Relaxed structures: R-3m Sb2Te3(0001) on R-3m NaN3(01-12)

5 cells of Sb2Te3(0001) on 4 of NaN3(01-12), with [10-10] along [2-1-10]; the film is strained by +2.4% and −4.2% in the plane and +1.1% along its normal. The learned potential PET-MAD placed the film on the substrate, for up to three pairs of terminations. DFT then relaxed up to 6 Å on each side of the interface, with the rest of the substrate held and the rest of the film rigid, and the same atoms of each slab alone.

The interface (84 N, 28 Na, 30 Sb and 45 Te atoms), relaxed in r2SCAN+rVV10:
187
Lattice="-7.1029 0 0 -3.5514 -10.9642 0 0 0 64" pbc="T T F"
N -8.893 -8.604 7.551
N -5.342 -8.604 7.551
N -5.342 -3.121 7.551
N -1.79 -3.121 7.551
N -8.888 -9.732 7.843
N -5.337 -9.732 7.843
N -5.337 -4.25 7.843
N -1.785 -4.25 7.843
Na -7.113 -7.015 7.886
Na -3.562 -7.015 7.886
Na -7.113 -1.533 7.886
Na -3.562 -1.533 7.886
N -8.884 -10.873 8.139
N -5.333 -10.873 8.139
N -5.333 -5.391 8.139
N -1.782 -5.391 8.139
N -7.114 -7.394 10.326
N -3.562 -7.394 10.326
N -7.114 -1.912 10.326
N -3.562 -1.912 10.326
N -7.107 -8.499 10.71
N -3.556 -8.499 10.71
Na -8.883 -5.755 10.662
Na -5.331 -5.755 10.662
N -7.107 -3.017 10.71
N -3.556 -3.017 10.71
Na -5.331 -0.273 10.662
Na -1.78 -0.273 10.662
N -7.1 -9.605 11.098
N -3.549 -9.605 11.098
N -7.1 -4.123 11.098
N -3.549 -4.123 11.098
N -8.879 -6.249 13.102
N -5.327 -6.249 13.102
N -5.327 -0.767 13.102
N -1.776 -0.767 13.102
Na -7.103 -10.084 13.543
Na -3.551 -10.084 13.543
N -8.879 -7.342 13.543
N -5.327 -7.342 13.543
Na -7.103 -4.601 13.543
Na -3.551 -4.601 13.543
N -5.327 -1.86 13.543
N -1.776 -1.86 13.543
N -8.879 -8.436 13.984
N -5.327 -8.436 13.984
N -5.327 -2.954 13.984
N -1.776 -2.954 13.984
N -7.103 -10.581 15.955
N -3.551 -10.581 15.955
N -7.103 -5.099 15.955
N -3.551 -5.099 15.955
Na -8.879 -8.933 16.396
Na -5.327 -8.933 16.396
N -7.103 -6.192 16.396
N -3.551 -6.192 16.396
Na -5.327 -3.451 16.396
Na -1.776 -3.451 16.396
N -7.103 -0.71 16.396
N -3.551 -0.71 16.396
N -7.103 -7.286 16.837
N -3.551 -7.286 16.837
N -7.103 -1.803 16.837
N -3.551 -1.803 16.837
N -8.879 -9.431 18.807
N -5.327 -9.431 18.807
N -5.327 -3.948 18.807
N -1.776 -3.948 18.807
N -8.879 -10.524 19.248
N -5.327 -10.524 19.248
Na -7.103 -7.783 19.248
Na -3.551 -7.783 19.248
N -5.327 -5.042 19.248
N -1.776 -5.042 19.248
Na -7.103 -2.301 19.248
Na -3.552 -2.301 19.248
N -8.879 -6.135 19.689
N -5.327 -6.135 19.689
N -5.327 -0.653 19.689
N -1.776 -0.653 19.689
N -7.104 -8.25 21.71
N -3.549 -8.247 21.712
N -7.106 -2.758 21.716
N -3.556 -2.771 21.715
N -7.101 -9.362 22.085
N -3.551 -9.365 22.069
Na -8.877 -6.617 22.106
Na -5.323 -6.621 22.107
N -7.1 -3.877 22.069
N -3.552 -3.885 22.085
Na -5.321 -1.135 22.111
Na -1.782 -1.137 22.109
N -3.553 -10.48 22.425
N -7.094 -4.994 22.422
N -7.098 -10.471 22.462
N -3.547 -4.996 22.455
N -8.864 -6.95 24.635
N -5.33 -6.961 24.635
N -5.316 -1.472 24.647
N -1.783 -1.469 24.644
Na -3.548 -10.837 24.836
Na -7.095 -5.349 24.831
Na -7.099 -10.823 24.89
N -8.882 -8.104 24.873
N -5.311 -8.108 24.899
Na -3.545 -5.355 24.889
N -5.317 -2.624 24.89
N -1.773 -2.621 24.883
N -8.899 -9.245 25.119
N -5.314 -3.765 25.143
N -1.767 -3.762 25.132
N -5.292 -9.243 25.172
Te -7.081 -9.207 28.114
Te -3.526 -7.019 28.078
Te -7.065 -4.853 28.124
Te -3.518 -2.607 28.087
Te -7.07 -0.453 28.106
Sb -9.476 -9.211 29.794
Sb -5.929 -7.02 29.82
Sb -2.388 -4.833 29.786
Sb -5.917 -2.628 29.803
Sb -2.389 -0.444 29.809
Te -4.839 -9.214 31.829
Te -8.393 -7.017 31.787
Te -4.837 -4.824 31.805
Te -1.287 -2.638 31.8
Te -4.841 -0.44 31.786
Sb -7.304 -9.209 33.797
Sb -3.753 -7.016 33.797
Sb -7.304 -4.823 33.797
Sb -3.753 -2.63 33.797
Sb -0.201 -0.438 33.797
Te -9.706 -9.212 35.512
Te -6.154 -7.019 35.512
Te -2.603 -4.826 35.512
Te -6.154 -2.634 35.512
Te -2.603 -0.441 35.512
Te -4.828 -9.207 38.59
Te -8.38 -7.015 38.59
Te -4.828 -4.822 38.59
Te -1.277 -2.629 38.59
Te -4.828 -0.436 38.59
Sb -7.232 -9.207 40.304
Sb -3.681 -7.015 40.304
Sb -7.232 -4.822 40.304
Sb -3.681 -2.629 40.304
Sb -7.232 -0.436 40.304
Te -9.636 -9.209 42.296
Te -6.085 -7.016 42.296
Te -2.533 -4.824 42.296
Te -6.085 -2.631 42.296
Te -2.533 -0.438 42.296
Sb -4.937 -9.209 44.287
Sb -8.488 -7.016 44.287
Sb -4.937 -4.823 44.287
Sb -1.385 -2.63 44.287
Sb -4.937 -0.438 44.287
Te -7.338 -9.212 46.002
Te -3.787 -7.019 46.002
Te -7.338 -4.826 46.002
Te -3.787 -2.634 46.002
Te -0.235 -0.441 46.002
Te -9.564 -9.207 49.08
Te -6.012 -7.015 49.08
Te -2.461 -4.822 49.08
Te -6.012 -2.629 49.08
Te -2.461 -0.436 49.08
Sb -4.864 -9.207 50.794
Sb -8.416 -7.015 50.794
Sb -4.864 -4.822 50.794
Sb -1.313 -2.629 50.794
Sb -4.864 -0.436 50.794
Te -7.33 -9.207 52.779
Te -3.778 -7.014 52.779
Te -7.33 -4.821 52.779
Te -3.778 -2.628 52.779
Te -0.227 -0.435 52.779
Sb -9.773 -9.204 54.77
Sb -6.222 -7.011 54.77
Sb -2.67 -4.818 54.77
Sb -6.222 -2.626 54.77
Sb -2.67 -0.433 54.77
Te -5.094 -9.209 56.477
Te -8.646 -7.016 56.477
Te -5.094 -4.824 56.477
Te -1.543 -2.631 56.477
Te -5.094 -0.438 56.477

The strained slab of R-3m Sb2Te3(0001) alone (30 Sb and 45 Te atoms), relaxed in r2SCAN+rVV10:
75
Lattice="-7.1029 0 0 -3.5514 -10.9642 0 0 0 43.2" pbc="T T F"
Te -7.072 -9.214 7.419
Te -3.521 -7.022 7.419
Te -7.072 -4.829 7.419
Te -3.521 -2.636 7.419
Te -7.072 -0.443 7.419
Sb -9.493 -9.215 9.124
Sb -5.942 -7.022 9.124
Sb -2.39 -4.829 9.124
Sb -5.942 -2.636 9.124
Sb -2.39 -0.443 9.124
Te -4.838 -9.212 11.116
Te -8.39 -7.019 11.116
Te -4.838 -4.826 11.116
Te -1.287 -2.634 11.116
Te -4.838 -0.441 11.116
Sb -7.304 -9.211 13.102
Sb -3.753 -7.019 13.102
Sb -7.304 -4.826 13.102
Sb -3.753 -2.633 13.102
Sb -0.201 -0.44 13.102
Te -9.706 -9.215 14.817
Te -6.154 -7.022 14.817
Te -2.603 -4.829 14.817
Te -6.154 -2.636 14.817
Te -2.603 -0.443 14.817
Te -4.828 -9.21 17.895
Te -8.379 -7.017 17.895
Te -4.828 -4.824 17.895
Te -1.276 -2.631 17.895
Te -4.828 -0.439 17.895
Sb -7.232 -9.21 19.609
Sb -3.68 -7.017 19.609
Sb -7.232 -4.824 19.609
Sb -3.68 -2.631 19.609
Sb -7.232 -0.439 19.609
Te -9.636 -9.212 21.601
Te -6.085 -7.019 21.601
Te -2.533 -4.826 21.601
Te -6.085 -2.633 21.601
Te -2.533 -0.44 21.601
Sb -4.936 -9.211 23.592
Sb -8.488 -7.019 23.592
Sb -4.936 -4.826 23.592
Sb -1.385 -2.633 23.592
Sb -4.936 -0.44 23.592
Te -7.338 -9.215 25.307
Te -3.786 -7.022 25.307
Te -7.338 -4.829 25.307
Te -3.787 -2.636 25.307
Te -0.235 -0.443 25.307
Te -9.563 -9.21 28.385
Te -6.012 -7.017 28.385
Te -2.46 -4.824 28.385
Te -6.012 -2.631 28.385
Te -2.46 -0.439 28.385
Sb -4.864 -9.21 30.099
Sb -8.415 -7.017 30.099
Sb -4.864 -4.824 30.099
Sb -1.313 -2.631 30.099
Sb -4.864 -0.439 30.099
Te -7.33 -9.209 32.084
Te -3.778 -7.016 32.084
Te -7.33 -4.823 32.084
Te -3.778 -2.631 32.084
Te -0.227 -0.438 32.084
Sb -9.773 -9.207 34.074
Sb -6.221 -7.014 34.074
Sb -2.67 -4.821 34.074
Sb -6.221 -2.628 34.074
Sb -2.67 -0.435 34.074
Te -5.094 -9.212 35.781
Te -8.646 -7.019 35.781
Te -5.094 -4.826 35.781
Te -1.543 -2.633 35.781
Te -5.094 -0.44 35.781
